Relaxed point defects in Lu2Mo3O12 (C2/c)

Each is one defect in a periodic cell, named by the atoms that it adds and removes. Nearby atoms may have rearranged, and its site needn't be the most stable one. Unless it was free, the lattice is the bulk crystal's, which may come from another functional.

One O vacancy (Lu12Mo18O71, charge +2), loosely relaxed in r2SCAN:
101
Lattice="0 -11.1734 0 -3.7275 0 10.5544 -11.1304 -5.5867 -0.0601" pbc="T T T"
O -4.843 -6.114 0.395
O -8.599 -11.665 0.467
O -1.156 -0.509 0.452
O -8.032 -14.285 0.564
Mo -10.264 -12.442 0.613
Mo -2.833 -12.417 0.591
O -4.272 -8.715 0.561
Mo -6.529 -6.833 0.585
O -0.591 -3.153 0.587
Lu -6.515 -12.534 0.903
O -4.444 -11.584 0.852
Lu -10.233 -6.95 0.891
Lu -2.791 -6.922 0.906
O -8.162 -6.024 0.859
O -0.716 -6 0.939
O -8.784 -8.889 1.133
O -1.407 -8.83 1.126
O -5.102 -3.245 1.094
O -10.206 -13.372 2.133
O -6.417 -7.657 2.152
O -2.759 -2.063 2.157
O -10.669 -5.128 2.269
O -3.3 -5.122 2.271
O -6.93 -10.78 2.359
Mo -12.022 -15.261 2.591
Mo -8.366 -9.814 2.61
Mo -4.676 -4.122 2.612
O -9.748 -10.85 2.898
O -6.059 -5.142 2.932
O -2.274 -10.679 2.996
O -6.546 -13.283 3.075
O -10.334 -7.655 3.053
O -2.567 -7.433 3.224
O -7.982 -8.866 4.11
O -4.237 -3.256 4.143
O -11.613 -14.422 4.157
Lu -10.025 -12.728 4.26
O -4.813 -11.524 4.31
Lu -6.567 -6.928 4.268
Lu -2.782 -1.365 4.279
O -8.622 -6.114 4.439
O -12.398 -8.689 4.482
Mo -6.424 -12.369 4.571
Mo -10.236 -6.922 4.634
O -8.693 -14.416 4.673
O -4.67 -8.48 4.687
O -8.113 -11.697 4.796
Mo -3.076 -7.017 4.838
O -11.845 -6.108 4.793
O -4.567 -6.007 4.945
O -10.508 -10.788 5.471
O -2.122 -5.479 5.504
O -3.009 -10.673 5.732
O -6.782 -5.055 5.738
Mo -11.963 -9.782 5.753
O -10.1 -8.261 5.815
O -6.161 -2.342 5.85
Mo -4.622 -9.874 5.856
O -6.274 -10.617 6.024
O -2.431 -8.078 6.043
Mo -8.454 -4.373 5.977
Lu -12.061 -15.42 6.238
Lu -8.366 -9.794 6.205
O -10.039 -5.235 6.248
Lu -4.819 -4.065 6.223
O -10.644 -13.513 6.363
O -6.867 -7.889 6.373
O -3.211 -2.384 6.351
O -4.527 -9.164 7.44
O -12.164 -9.144 7.38
O -8.894 -11.563 7.511
O -12.585 -6.073 7.544
O -8.315 -3.433 7.453
O -5.088 -5.94 7.581
Mo -10.245 -12.611 7.882
Mo -6.496 -6.943 7.876
Mo -2.82 -1.519 7.92
O -7.918 -5.955 8.131
O -4.184 -11.666 8.236
O -11.637 -11.614 8.185
O -8.425 -9.075 8.339
O -12.107 -14.692 8.358
O -4.663 -3.406 8.356
O -9.785 -13.467 9.398
O -13.472 -7.925 9.406
O -6.072 -7.865 9.357
O -14.144 -10.747 9.573
O -6.713 -10.741 9.617
Lu -12.061 -9.815 9.587
Lu -4.64 -9.813 9.627
Lu -8.348 -4.201 9.599
O -10.415 -5.153 9.667
O -14.292 -13.59 9.911
Mo -8.326 -9.908 9.9
O -10.569 -8.043 9.941
Mo -12.043 -4.336 9.926
Mo -4.598 -4.311 9.889
O -6.838 -2.466 9.947
O -6.26 -5.098 10.025
O -13.728 -16.228 10.069
O -10.009 -10.648 10.068

One O vacancy (Lu12Mo18O71, charge +1, atomic moments summing to 0.9 μB), loosely relaxed in r2SCAN:
101
Lattice="0 -11.1734 0 -3.7275 0 10.5544 -11.1304 -5.5867 -0.0601" pbc="T T T"
O -4.852 -6.117 0.417
O -1.153 -0.519 0.421
O -8.604 -11.669 0.481
O -8.034 -14.282 0.583
Mo -10.27 -12.435 0.622
Mo -2.834 -12.412 0.568
O -4.293 -8.719 0.551
Mo -6.536 -6.837 0.606
O -0.592 -3.153 0.583
O -4.451 -11.588 0.835
Lu -6.52 -12.537 0.909
Lu -10.241 -6.939 0.892
Lu -2.804 -6.936 0.932
O -8.167 -6.019 0.88
O -0.73 -5.994 0.928
O -8.79 -8.881 1.14
O -1.411 -8.833 1.091
O -5.097 -3.254 1.1
O -2.752 -2.039 2.14
O -10.241 -13.346 2.157
O -6.424 -7.661 2.171
O -10.72 -5.083 2.274
O -3.272 -5.102 2.265
O -6.937 -10.778 2.359
Mo -12.068 -15.212 2.598
Mo -8.373 -9.809 2.616
Mo -4.66 -4.125 2.619
O -9.767 -10.834 2.897
O -6.037 -5.156 2.945
O -2.305 -10.652 2.983
O -6.549 -13.292 3.063
O -10.32 -7.608 3.052
O -2.646 -7.521 3.119
O -8 -8.869 4.117
O -4.232 -3.225 4.125
O -11.661 -14.367 4.176
Lu -10.074 -12.672 4.305
O -4.816 -11.533 4.294
Lu -6.488 -6.924 4.307
Lu -2.771 -1.354 4.275
O -12.407 -8.666 4.421
O -8.599 -6.114 4.468
Mo -6.421 -12.38 4.563
Mo -10.237 -6.886 4.641
O -8.719 -14.396 4.675
O -4.724 -8.522 4.676
O -8.107 -11.712 4.778
Mo -2.968 -7.037 4.821
O -11.845 -6.065 4.772
O -4.479 -5.974 4.965
O -1.88 -5.576 5.325
O -10.392 -10.766 5.532
O -3.017 -10.684 5.733
Mo -11.913 -9.745 5.7
O -6.774 -5.047 5.732
Mo -4.634 -9.876 5.849
O -10.141 -8.23 5.826
O -6.161 -2.358 5.84
O -6.285 -10.636 6.015
Mo -8.454 -4.367 5.959
O -2.47 -8.09 6.113
Lu -12.098 -15.397 6.237
Lu -8.387 -9.822 6.197
O -10.047 -5.221 6.231
Lu -4.805 -4.086 6.202
O -3.213 -2.39 6.334
O -10.643 -13.522 6.387
O -6.88 -7.881 6.381
O -12.229 -9.21 7.387
O -4.57 -9.167 7.445
O -12.562 -6.1 7.525
O -8.318 -3.448 7.453
O -8.846 -11.585 7.559
O -5.106 -5.93 7.603
Mo -10.221 -12.618 7.892
Mo -6.504 -6.946 7.886
Mo -2.798 -1.542 7.909
O -7.933 -5.966 8.147
O -4.147 -11.676 8.236
O -11.613 -11.641 8.233
O -8.45 -9.08 8.332
O -12.116 -14.713 8.374
O -4.64 -3.416 8.351
O -9.783 -13.49 9.41
O -13.463 -7.92 9.419
O -6.085 -7.874 9.362
O -14.144 -10.755 9.586
O -6.713 -10.736 9.615
Lu -12.071 -9.816 9.575
Lu -4.638 -9.811 9.613
Lu -8.351 -4.212 9.603
O -10.419 -5.159 9.682
O -14.288 -13.591 9.924
Mo -8.338 -9.913 9.892
Mo -12.042 -4.339 9.947
Mo -4.604 -4.316 9.89
O -6.844 -2.468 9.932
O -10.578 -8.039 9.955
O -6.268 -5.084 10.03
O -13.727 -16.224 10.087
O -10.019 -10.643 10.08

One Lu vacancy (Lu11Mo18O72, charge -3), loosely relaxed in r2SCAN:
101
Lattice="0 -11.1734 0 -3.7275 0 10.5544 -11.1304 -5.5867 -0.0601" pbc="T T T"
O -8.558 -11.729 0.346
O -4.823 -6.146 0.352
O -7.975 -14.332 0.535
O -4.299 -8.755 0.535
O -1.154 -0.522 0.529
Mo -10.244 -12.47 0.643
Mo -6.492 -6.863 0.555
O -0.6 -3.136 0.629
Mo -2.829 -12.44 0.667
Lu -6.523 -12.57 0.837
O -8.126 -6.055 0.833
O -4.437 -11.602 0.852
O -0.733 -6.011 0.926
Lu -10.207 -6.992 0.96
Lu -2.776 -6.941 0.97
O -5.101 -3.284 0.98
O -8.712 -8.857 1.103
O -1.408 -8.893 1.145
O -10.145 -13.488 1.989
O -6.347 -7.646 2.127
O -6.886 -10.802 2.179
O -3.33 -5.064 2.235
O -2.844 -2.192 2.18
O -10.643 -5.248 2.391
Mo -8.313 -9.845 2.582
Mo -0.966 -9.848 2.63
Mo -4.694 -4.048 2.587
O -9.699 -10.818 2.74
O -6.414 -13.438 2.931
O -2.382 -10.884 2.861
O -6.028 -5.127 2.887
O -10.287 -7.716 3.086
O -2.909 -7.564 3.087
O -11.865 -14.581 4.061
O -7.922 -8.867 4.075
O -4.215 -3.26 4.164
O -4.916 -11.609 4.319
Lu -6.451 -6.955 4.288
O -8.517 -5.992 4.291
O -12.389 -11.436 4.383
Lu -2.816 -1.376 4.35
Mo -6.444 -12.546 4.494
O -7.852 -11.493 4.645
Mo -10.168 -6.778 4.584
O -8.421 -14.227 4.656
O -12.471 -8.696 4.689
O -5.02 -8.736 4.711
Mo -2.736 -6.783 4.678
O -11.893 -6.137 4.796
O -4.446 -6.073 4.833
O -6.694 -5.106 5.697
O -3.056 -10.693 5.766
O -10.488 -10.442 5.824
O -9.813 -7.913 5.834
Mo -8.351 -4.297 5.804
Mo -12.17 -9.881 5.924
O -2.433 -8.032 5.87
O -6.119 -2.403 5.87
Mo -4.677 -9.848 6.008
O -10.037 -5.06 5.965
Lu -8.36 -9.81 6.122
Lu -12.112 -15.375 6.163
Lu -4.682 -4.201 6.228
O -2.659 -5.156 6.311
O -6.203 -10.66 6.402
O -6.91 -7.896 6.374
O -3.297 -2.284 6.407
O -10.672 -13.622 6.511
O -8.765 -11.626 7.417
O -8.232 -3.551 7.413
O -12.197 -8.941 7.472
O -4.495 -8.945 7.524
O -12.497 -6.064 7.568
O -5.149 -5.971 7.649
Mo -10.22 -12.543 7.799
Mo -13.881 -7.074 7.879
Mo -6.512 -7.026 7.908
O -11.631 -11.512 8.078
O -7.931 -6.063 8.204
O -4.075 -11.573 8.296
O -8.368 -9.078 8.297
O -12.265 -14.769 8.369
O -4.708 -3.433 8.392
O -9.809 -13.465 9.306
O -6.092 -7.901 9.434
O -13.497 -7.883 9.458
Lu -8.34 -4.213 9.531
O -14.142 -10.682 9.575
O -6.669 -10.746 9.621
Lu -12.059 -9.809 9.554
Lu -4.593 -9.758 9.627
O -10.407 -5.183 9.617
Mo -8.286 -9.93 9.844
O -14.333 -13.564 9.875
O -9.954 -10.701 9.941
O -10.519 -8.077 9.903
Mo -12.049 -4.382 9.919
Mo -4.61 -4.31 9.93
O -6.831 -2.419 9.956
O -6.289 -5.062 10.068
O -13.739 -16.218 10.207

One Mo vacancy (Lu12Mo17O72, charge -6), loosely relaxed in r2SCAN:
101
Lattice="0 -11.1734 0 -3.7275 0 10.5544 -11.1304 -5.5867 -0.0601" pbc="T T T"
O -4.854 -6.121 0.31
O -4.322 -8.727 0.446
Mo -6.648 -6.596 0.417
O -1.178 -0.592 0.361
Mo -2.834 -12.457 0.647
O -0.548 -3.216 0.587
O -7.917 -14.182 0.703
O -0.89 -5.948 0.68
O -8.236 -11.188 0.813
Lu -2.76 -6.948 0.796
O -4.387 -11.573 0.944
O -1.578 -8.941 0.939
Lu -10.258 -6.999 0.85
O -8.297 -5.811 0.862
Lu -6.496 -12.472 1.038
O -5.002 -3.267 1.144
O -8.814 -8.765 1.202
O -6.469 -7.391 2.036
O -10.594 -4.999 1.968
O -2.671 -2.093 2.215
O -3.317 -5.199 2.306
Mo -11.831 -15.026 2.45
O -10.804 -13.476 2.378
Mo -8.367 -10.062 2.422
Mo -4.637 -4.111 2.689
O -6.759 -10.981 2.751
O -9.797 -10.828 3.019
O -2.009 -10.67 3.024
O -6.061 -5.06 3.016
O -6.395 -13.448 3.118
O -2.766 -7.709 3.078
O -10.41 -7.456 3.07
O -7.934 -8.978 3.919
Lu -6.493 -7.003 4.194
O -4.093 -3.263 4.191
O -11.601 -14.604 4.334
Lu -10.301 -12.711 4.287
O -12.303 -11.588 4.343
Lu -2.667 -1.245 4.299
O -4.749 -11.605 4.428
O -8.513 -6.041 4.411
Mo -6.443 -12.385 4.546
Mo -2.773 -6.86 4.623
O -8.707 -14.411 4.699
O -12.395 -8.722 4.654
O -4.943 -8.722 4.657
Mo -10.166 -6.808 4.677
O -8.172 -11.851 4.849
O -4.434 -6.121 4.754
O -11.829 -6.159 4.987
O -10.459 -10.714 5.692
O -2.969 -10.592 5.738
O -6.67 -4.981 5.717
O -9.85 -8.118 5.78
O -6.103 -2.353 5.819
Mo -12.115 -9.937 5.866
Mo -4.667 -9.923 5.892
O -2.475 -7.988 5.91
Lu -8.398 -9.823 6.049
Mo -8.358 -4.346 5.984
O -6.339 -10.682 6.054
O -9.992 -5.18 6.178
O -2.612 -5.145 6.201
Lu -12.065 -15.37 6.259
O -6.932 -7.856 6.318
Lu -4.641 -4.127 6.347
O -10.643 -13.478 6.449
O -3.154 -2.292 6.491
O -11.919 -9.161 7.425
O -4.571 -9.08 7.431
O -5.076 -6.114 7.437
O -12.507 -6.05 7.505
O -8.338 -3.353 7.454
O -8.826 -11.54 7.582
Mo -6.568 -6.903 7.831
Mo -13.945 -6.923 7.938
O -8.045 -5.894 7.887
Mo -10.176 -12.602 7.957
O -4.342 -11.586 8.007
O -8.463 -8.997 8.194
O -11.586 -11.648 8.314
O -11.978 -14.668 8.408
O -4.855 -3.676 8.402
O -6.184 -7.936 9.242
O -13.525 -7.978 9.333
O -14.013 -10.656 9.394
O -9.696 -13.405 9.488
O -6.739 -10.785 9.522
Lu -4.597 -9.898 9.588
Lu -8.382 -4.264 9.582
Mo -8.29 -9.866 9.73
Lu -12.059 -9.778 9.664
O -13.784 -5.476 9.73
O -6.386 -5.275 9.747
O -10.469 -5.014 9.789
O -10.702 -7.915 9.87
O -13.964 -14.233 10.038
O -9.906 -10.616 9.991
Mo -4.492 -4.575 10.035
O -6.897 -2.486 10.007
Mo -12.458 -15.192 10.057

One Mo vacancy (Lu12Mo17O72, charge -5, atomic moments summing to 0.9 μB), loosely relaxed in r2SCAN:
101
Lattice="0 -11.1734 0 -3.7275 0 10.5544 -11.1304 -5.5867 -0.0601" pbc="T T T"
O -4.832 -6.125 0.292
O -4.349 -8.752 0.436
Mo -6.642 -6.591 0.407
O -1.171 -0.597 0.371
O -1.012 -5.987 0.587
O -0.528 -3.212 0.582
O -7.92 -14.171 0.707
Mo -2.825 -12.463 0.66
O -8.232 -11.181 0.803
O -4.376 -11.581 0.944
O -1.619 -8.98 0.941
Lu -2.86 -7.075 0.889
Lu -10.23 -6.971 0.857
O -8.284 -5.809 0.863
Lu -6.494 -12.466 1.036
O -4.992 -3.272 1.146
O -8.799 -8.755 1.191
O -6.439 -7.385 2.02
O -10.579 -4.96 1.971
O -2.66 -2.105 2.222
O -3.339 -5.242 2.324
O -10.94 -13.392 2.357
Mo -8.361 -10.055 2.415
Mo -11.849 -15.028 2.462
O -6.758 -10.976 2.745
Mo -4.638 -4.123 2.689
O -9.799 -10.815 3.007
O -2.011 -10.672 3.029
O -6.07 -5.053 3.019
O -6.382 -13.442 3.112
O -2.798 -7.75 3.102
O -10.427 -7.462 3.055
O -7.928 -8.966 3.907
Lu -6.506 -7.006 4.182
O -4.085 -3.276 4.192
O -11.564 -14.623 4.331
Lu -10.315 -12.701 4.269
O -12.33 -11.593 4.333
Lu -2.661 -1.25 4.308
O -4.745 -11.611 4.438
O -8.525 -6.034 4.377
Mo -6.443 -12.387 4.543
Mo -2.782 -6.866 4.636
O -8.707 -14.407 4.68
O -12.395 -8.724 4.663
O -4.942 -8.718 4.664
Mo -10.162 -6.817 4.659
O -8.175 -11.852 4.833
O -4.443 -6.113 4.778
O -11.815 -6.154 4.989
O -10.474 -10.728 5.685
O -2.964 -10.587 5.744
O -6.681 -5.015 5.73
O -9.843 -8.126 5.762
O -6.114 -2.374 5.806
Mo -12.116 -9.934 5.88
Mo -4.668 -9.926 5.892
O -2.461 -7.987 5.92
O -6.342 -10.686 6.046
Lu -8.404 -9.84 6.032
Mo -8.359 -4.334 5.968
O -9.958 -5.199 6.21
O -2.612 -5.142 6.223
Lu -12.048 -15.375 6.265
O -6.937 -7.857 6.3
Lu -4.64 -4.144 6.264
O -10.637 -13.483 6.444
O -3.153 -2.293 6.49
O -11.908 -9.15 7.432
O -4.597 -9.072 7.432
O -5.058 -6.078 7.493
O -12.494 -6.048 7.51
O -8.325 -3.368 7.454
O -8.832 -11.547 7.575
Mo -6.532 -6.946 7.814
Mo -13.936 -6.916 7.93
Mo -10.185 -12.604 7.953
O -4.332 -11.583 8.01
O -7.939 -5.884 8.01
O -8.467 -9.008 8.176
O -11.594 -11.645 8.306
O -11.978 -14.656 8.413
O -4.834 -3.593 8.366
O -13.543 -7.988 9.326
O -6.195 -7.932 9.26
O -9.694 -13.411 9.483
O -6.738 -10.793 9.503
O -14.022 -10.68 9.453
Lu -4.599 -9.9 9.59
Lu -8.411 -4.234 9.611
Mo -8.29 -9.887 9.701
Lu -12.031 -9.77 9.668
O -13.775 -5.465 9.732
O -10.455 -5.002 9.797
O -10.698 -7.909 9.858
O -6.287 -5.217 9.902
Mo -4.48 -4.451 9.926
O -13.976 -14.22 10.049
O -9.901 -10.638 9.976
O -6.874 -2.494 10.011
Mo -12.469 -15.17 10.058

One interstitial O atom (Lu12Mo18O73, charge -2), loosely relaxed in r2SCAN:
103
Lattice="0 -11.1734 0 -3.7275 0 10.5544 -11.1304 -5.5867 -0.0601" pbc="T T T"
O -4.848 -6.146 0.328
O -1.098 -0.522 0.383
O -8.055 -14.3 0.461
Mo -2.777 -12.433 0.518
O -8.584 -11.659 0.458
O -0.571 -3.168 0.512
Mo -10.245 -12.414 0.595
O -4.284 -8.739 0.595
Mo -6.532 -6.812 0.552
O -4.391 -11.616 0.777
O -8.155 -5.991 0.828
Lu -10.21 -6.977 0.864
Lu -2.809 -6.909 0.932
O -0.724 -5.982 0.88
Lu -6.447 -12.62 1.028
O -5.187 -3.359 0.956
O -8.73 -8.865 1.086
O -1.374 -8.858 1.131
O -10.214 -13.263 2.136
O -3.29 -5.015 2.106
O -2.661 -2.111 2.052
O -6.416 -7.567 2.154
O -10.678 -5.199 2.236
O -6.867 -10.7 2.357
Mo -0.947 -9.787 2.62
Mo -8.279 -9.71 2.621
Mo -4.604 -3.961 2.621
O -7.51 -13.17 2.907
O -5.094 -13.102 2.935
O -2.379 -10.757 2.897
O -9.632 -10.755 2.97
O -10.246 -7.764 2.991
O -2.875 -7.538 3.079
O -5.94 -4.997 3.067
O -11.658 -14.475 4.056
O -7.877 -8.816 4.137
O -3.84 -3.505 4.24
Lu -3.171 -1.317 4.201
Lu -10.074 -12.555 4.285
Mo -6.557 -12.578 4.3
O -12.189 -11.604 4.337
Lu -6.46 -6.918 4.327
O -8.61 -6.026 4.308
Mo -10.189 -6.892 4.533
O -5.123 -11.428 4.611
O -8.803 -14.411 4.738
O -12.298 -8.714 4.66
Mo -2.709 -6.794 4.678
O -11.802 -6.065 4.69
O -5.058 -8.697 4.78
O -4.42 -6.154 4.912
O -7.991 -11.632 4.969
O -6.176 -2.661 5.464
O -10.365 -10.668 5.718
O -3.059 -10.701 5.716
O -2.404 -8.063 5.809
O -9.861 -8.03 5.811
O -6.775 -5.184 5.821
Mo -12.043 -9.915 5.854
Mo -4.725 -9.856 6.039
Mo -8.437 -4.372 5.991
Lu -12.136 -15.44 6.13
O -2.544 -5.168 6.151
Lu -4.648 -4.226 6.159
O -10.647 -13.458 6.348
Lu -8.336 -9.772 6.265
O -10.021 -5.18 6.275
O -3.232 -2.293 6.364
O -6.912 -7.829 6.458
O -6.282 -10.453 6.649
O -12.007 -9.069 7.416
O -8.273 -3.391 7.448
O -4.297 -8.966 7.524
O -12.522 -6.027 7.542
O -8.821 -11.571 7.648
O -5.053 -5.927 7.657
Mo -10.225 -12.584 7.87
Mo -6.508 -6.877 7.912
Mo -2.798 -1.437 7.882
O -11.624 -11.582 8.185
O -4.172 -11.582 8.199
O -7.969 -5.936 8.164
O -12.155 -14.677 8.26
O -4.664 -3.409 8.303
O -8.485 -9.067 8.396
O -9.842 -13.496 9.363
O -13.486 -7.897 9.353
O -6.116 -7.852 9.376
O -14.113 -10.741 9.531
O -6.671 -10.698 9.623
Lu -12.031 -9.811 9.558
Lu -4.619 -9.759 9.563
O -10.427 -5.168 9.59
Lu -8.351 -4.19 9.571
Mo -12.05 -4.334 9.818
Mo -4.59 -4.329 9.813
O -14.269 -13.605 9.924
Mo -8.322 -9.929 9.926
O -10.572 -8.043 9.931
O -6.817 -2.465 9.861
O -13.719 -16.239 10.016
O -6.262 -5.095 9.965
O -10.005 -10.658 10.127

One interstitial O atom (Lu12Mo18O73, charge -1, atomic moments summing to 0.9 μB), loosely relaxed in r2SCAN:
103
Lattice="0 -11.1734 0 -3.7275 0 10.5544 -11.1304 -5.5867 -0.0601" pbc="T T T"
O -4.833 -6.144 0.311
O -8.045 -14.305 0.512
O -8.583 -11.657 0.464
Mo -6.52 -6.806 0.536
O -1.142 -0.513 0.463
Mo -10.253 -12.414 0.582
Mo -2.82 -12.427 0.586
O -4.282 -8.742 0.566
O -0.59 -3.13 0.57
O -4.428 -11.602 0.816
O -8.155 -5.997 0.811
Lu -10.22 -6.951 0.902
Lu -2.804 -6.924 0.932
O -0.73 -5.984 0.893
Lu -6.515 -12.584 0.998
O -5.108 -3.331 0.963
O -1.377 -8.852 1.111
O -8.739 -8.839 1.103
O -10.226 -13.293 2.114
O -6.395 -7.556 2.135
O -2.789 -2.121 2.141
O -3.302 -5.071 2.196
O -10.635 -5.139 2.258
O -6.871 -10.689 2.369
Mo -12.037 -15.318 2.561
Mo -8.324 -9.738 2.611
Mo -4.608 -3.977 2.618
O -5.549 -13.184 2.94
O -9.714 -10.756 2.9
O -2.276 -10.767 2.925
O -7.552 -13.072 3.049
O -10.272 -7.68 3.044
O -5.963 -5.003 3.007
O -2.827 -7.608 3.081
O -11.641 -14.453 4.096
O -7.923 -8.819 4.1
O -3.953 -3.372 4.235
Lu -10.128 -12.563 4.268
O -12.232 -11.586 4.342
Lu -6.443 -6.906 4.292
Lu -2.762 -1.384 4.314
O -4.741 -11.522 4.41
O -8.555 -6.036 4.364
Mo -6.466 -12.338 4.48
O -4.944 -8.686 4.627
Mo -10.158 -6.869 4.613
O -8.821 -14.422 4.734
O -12.34 -8.718 4.664
Mo -2.72 -6.815 4.662
O -11.814 -6.1 4.781
O -4.401 -6.108 4.849
O -8.193 -11.664 4.875
O -6.181 -2.427 5.611
O -10.424 -10.674 5.746
O -2.947 -10.617 5.726
O -6.706 -5.068 5.72
Mo -4.655 -9.929 5.802
O -9.86 -8.069 5.831
Mo -12.08 -9.91 5.893
O -2.434 -8.029 5.866
O -6.307 -10.751 6.013
Mo -8.407 -4.377 5.956
Lu -12.053 -15.38 6.18
Lu -8.359 -9.814 6.205
O -10.002 -5.228 6.239
O -2.566 -5.154 6.198
Lu -4.644 -4.205 6.18
O -10.643 -13.463 6.376
O -6.905 -7.9 6.357
O -3.193 -2.288 6.421
O -4.647 -9.155 7.411
O -12.01 -9.045 7.438
O -8.275 -3.431 7.443
O -8.803 -11.56 7.642
O -12.523 -5.988 7.595
O -5.08 -6.024 7.577
Mo -10.216 -12.566 7.883
Mo -13.907 -7.013 7.881
Mo -6.486 -7.009 7.871
O -7.88 -5.981 8.124
O -11.62 -11.566 8.192
O -4.183 -11.619 8.247
O -12.152 -14.652 8.311
O -4.687 -3.472 8.335
O -8.393 -9.057 8.352
O -9.83 -13.478 9.371
O -13.484 -7.902 9.401
O -6.073 -7.881 9.398
O -14.121 -10.732 9.584
O -6.684 -10.738 9.627
Lu -12.043 -9.796 9.573
Lu -4.64 -9.787 9.577
O -10.416 -5.148 9.602
Lu -8.331 -4.205 9.558
O -14.281 -13.585 9.892
Mo -8.319 -9.926 9.895
O -10.555 -8.044 9.918
Mo -12.048 -4.33 9.857
Mo -4.601 -4.317 9.889
O -6.816 -2.441 9.909
O -13.729 -16.225 10.042
O -6.266 -5.07 10.028
O -10.001 -10.638 10.091

One interstitial Lu atom (Lu13Mo18O72, charge +3), loosely relaxed in r2SCAN:
103
Lattice="0 -11.1734 0 -3.7275 0 10.5544 -11.1304 -5.5867 -0.0601" pbc="T T T"
O -4.838 -6.135 0.45
O -7.97 -14.341 0.53
O -8.483 -11.643 0.465
Mo -10.193 -12.406 0.576
O -1.211 -11.606 0.554
O -4.223 -8.843 0.617
O -0.597 -3.087 0.567
Mo -6.47 -6.92 0.692
Mo -2.825 -1.283 0.75
Lu -6.5 -12.622 0.874
Lu -10.219 -6.978 0.904
Lu -2.76 -6.945 0.927
O -0.707 -6.032 0.886
O -8.061 -6.136 0.987
O -4.404 -11.569 1.147
O -8.735 -8.849 1.109
O -5.023 -3.329 1.125
O -1.309 -8.884 1.22
O -10.09 -13.248 2.112
O -6.186 -7.894 2.214
O -2.658 -2.197 2.235
O -6.753 -10.68 2.274
O -10.67 -5.207 2.323
O -3.236 -5.275 2.413
Mo -8.326 -9.808 2.553
Lu -4.649 -9.754 2.622
Mo -4.648 -4.255 2.622
Mo -0.964 -9.851 2.68
O -9.72 -10.791 2.832
O -6.061 -5.27 2.843
O -2.562 -10.7 2.945
O -6.648 -13.35 3.006
O -3.143 -7.889 3.026
O -10.33 -7.688 3.042
O -11.699 -14.445 4.039
O -7.988 -8.872 4.036
O -4.913 -11.558 4.111
O -4.284 -3.319 4.116
O -12.367 -11.73 4.175
Lu -10.209 -12.564 4.254
Lu -6.541 -6.945 4.319
O -8.599 -6.031 4.321
Lu -2.806 -1.439 4.361
Mo -6.485 -12.461 4.506
Mo -2.836 -6.911 4.54
O -5.088 -8.848 4.63
O -12.458 -8.724 4.644
Mo -10.232 -6.82 4.566
O -11.937 -6.021 4.648
O -8.709 -14.273 4.657
O -8.097 -11.621 4.705
O -4.47 -6.132 4.802
O -10.496 -10.697 5.586
O -6.756 -5.053 5.669
O -3.164 -10.725 5.808
Mo -12.15 -9.935 5.848
O -2.558 -8.099 5.769
O -9.937 -8.026 5.775
Mo -8.441 -4.337 5.844
O -6.13 -2.396 5.776
Mo -4.738 -9.88 6.062
Lu -8.452 -9.79 6.124
O -2.598 -5.213 6.134
O -10.076 -5.15 6.081
Lu -12.12 -15.394 6.182
Lu -4.703 -4.242 6.231
O -10.69 -13.499 6.34
O -6.251 -10.789 6.255
O -6.939 -7.951 6.337
O -3.27 -2.336 6.433
O -11.998 -9.115 7.394
O -8.329 -3.521 7.404
O -8.865 -11.562 7.506
O -4.617 -8.95 7.537
O -12.555 -6.031 7.512
O -5.159 -6.069 7.582
Mo -10.214 -12.627 7.852
Mo -6.521 -7.097 7.898
Mo -2.819 -1.425 7.931
O -11.6 -11.639 8.208
O -8.418 -8.944 8.248
O -7.874 -6.055 8.214
O -12.129 -14.683 8.324
O -4.188 -11.554 8.275
O -4.724 -3.55 8.387
O -9.756 -13.513 9.368
O -13.474 -7.912 9.361
O -6.79 -10.781 9.545
Lu -12.033 -9.817 9.535
O -6.103 -7.955 9.46
O -10.426 -5.225 9.636
Lu -8.334 -4.237 9.563
O -14.08 -10.731 9.653
Mo -8.297 -9.866 9.729
Lu -4.584 -9.788 9.668
O -14.225 -13.63 9.94
Mo -12.001 -4.357 9.862
O -9.86 -10.724 9.979
O -10.469 -8.106 10.012
Mo -4.597 -4.344 9.957
O -6.909 -2.377 10.024
O -13.657 -5.127 10.101
O -6.291 -5.041 10.141
